Relaxed surfaces of Th2TiN3 (Immm)

Miller indices refer to the conventional cell with roughly a = 4.0 Å, b = 3.5 Å, c = 12.9 Å. A slab's termination, or an adsorbate's site, needn't be the most stable one. Unless it was free, the lattice is the bulk crystal's, which may come from another functional.

A (011) slab (15 N, 10 Th and 5 Ti atoms), relaxed in r2SCAN:
30
Lattice="3.9315 0 0 -1.9658 6.7584 0 0 0 31.677" pbc="T T F"
Th 1.966 2.314 7.968
N 1.966 4.559 8.708
Ti 1.966 6.581 8.825
N 1.966 0.115 9.046
N 0 2.155 9.406
Th 0 4.496 10.164
Th 1.966 1.373 11.237
N 1.966 3.764 11.891
N 0 5.842 12.431
Ti 1.966 5.816 12.447
N 0 1.134 12.966
Th 0 3.508 13.625
Th 1.966 0.473 14.642
N 1.966 2.844 15.282
N 0 4.908 15.838
Ti 1.966 4.908 15.838
N 0 0.214 16.395
Th 0 2.584 17.035
Th 0 6.308 18.052
N 1.966 1.923 18.711
N 0 3.974 19.246
Ti 1.966 4 19.23
N 1.966 6.052 19.786
Th 0 1.685 20.44
Th 0 5.32 21.513
N 1.966 0.903 22.271
N 0 2.943 22.631
Ti 1.966 3.235 22.852
N 1.966 5.257 22.969
Th 0 0.744 23.709

A (001) slab (6 N, 4 Th and 2 Ti atoms), relaxed in r2SCAN:
12
Lattice="3.5363 0 0 0 3.9315 0 0 0 26.4127" pbc="T T F"
N 0 0 7.853
Th 1.768 1.966 8.092
N 0 1.966 9.905
Ti 0 0 9.959
Th 1.768 1.966 11.89
N 0 0 12.069
N 1.768 1.966 14.343
Th 0 0 14.523
N 1.768 0 16.508
Ti 1.768 1.966 16.454
Th 0 0 18.321
N 1.768 1.966 18.56

A (110) slab (30 N, 20 Th and 10 Ti atoms), relaxed in r2SCAN:
60
Lattice="7.0384 0 0 -3.0656 9.8014 0 0 0 28.7661" pbc="T T F"
N 0.657 1.635 8.166
Ti 7.029 0.011 8.956
N 3.918 4.235 9.133
Ti 1.987 4.883 9.101
N 0.113 5.779 9.119
Th 2.685 1.596 9.189
Th -0.831 3.016 9.177
Th 4.782 6.53 9.249
N 5.096 0.821 9.262
Th 1.145 8.004 9.254
N -1.061 9.027 9.26
N 1.454 3.611 10.443
N 3.421 8.412 10.358
N 2.863 1.392 11.719
N 5.955 2.986 11.716
N 4.847 6.277 11.706
N 0.887 7.893 11.702
Th 5.178 0.459 11.755
Ti 0.904 2.236 11.808
Th 3.658 3.911 11.767
Th 0.107 5.35 11.771
Ti 2.887 7.104 11.761
Th -1.419 8.838 11.758
N 0.345 0.857 13.072
N 2.327 5.747 13.057
N 4.852 0.283 14.388
Th 2.579 1.201 14.396
Th 6.028 2.657 14.394
N 3.754 3.583 14.385
Ti 1.777 4.383 14.383
N -0.2 5.184 14.381
Th 4.564 6.11 14.372
Th 0.975 7.566 14.37
N -1.298 8.484 14.378
Ti 3.763 9.284 14.383
N 1.226 3.02 15.709
N 3.208 7.91 15.694
Ti 0.666 1.663 17.005
Th 3.446 3.417 16.995
Th -0.104 4.856 16.999
Ti 2.65 6.531 16.958
N 0.691 7.375 17.047
Th -1.624 8.308 17.011
Th 1.907 9.73 17.008
N 2.666 0.873 17.064
N 5.745 2.49 17.06
N 4.637 5.781 17.05
N 2.1 5.156 18.323
N 0.132 0.355 18.408
Th 2.409 0.762 19.512
Th 5.81 2.237 19.517
N -1.543 7.946 19.504
N 1.549 9.541 19.506
N 3.441 2.988 19.647
N -0.364 4.532 19.633
Th 4.384 5.751 19.589
Th 0.869 7.171 19.577
Ti 1.567 3.884 19.665
Ti 3.563 8.756 19.811
N 2.896 7.132 20.6

A (010) slab (18 N, 12 Th and 6 Ti atoms), relaxed in r2SCAN:
36
Lattice="3.9315 0 0 0 13.0459 0 0 0 24.4608" pbc="T T F"
Ti 0 0 7.805
Th 0 4.452 7.901
Th 0 8.594 7.901
N 1.966 0 8.069
N 0 2.172 8.156
N 0 10.874 8.156
N 1.966 4.377 9.316
N 1.966 8.669 9.316
N 0 6.523 9.382
Ti 1.966 6.523 9.524
Th 1.966 1.848 9.564
Th 1.966 11.198 9.564
Th 0 4.566 11.333
Th 0 8.48 11.333
N 1.966 0 11.44
Ti 0 0 11.536
N 0 2.13 11.476
N 0 10.916 11.476
Ti 1.966 6.523 12.925
N 1.966 4.393 12.985
N 0 6.523 13.021
N 1.966 8.653 12.985
Th 1.966 1.957 13.128
Th 1.966 11.089 13.128
Ti 0 0 14.937
Th 0 4.675 14.896
Th 0 8.371 14.896
N 1.966 0 15.079
N 0 2.146 15.145
N 0 10.9 15.145
N 1.966 4.351 16.305
N 1.966 8.695 16.305
N 0 6.523 16.392
Th 1.966 2.071 16.56
Th 1.966 10.975 16.56
Ti 1.966 6.523 16.656
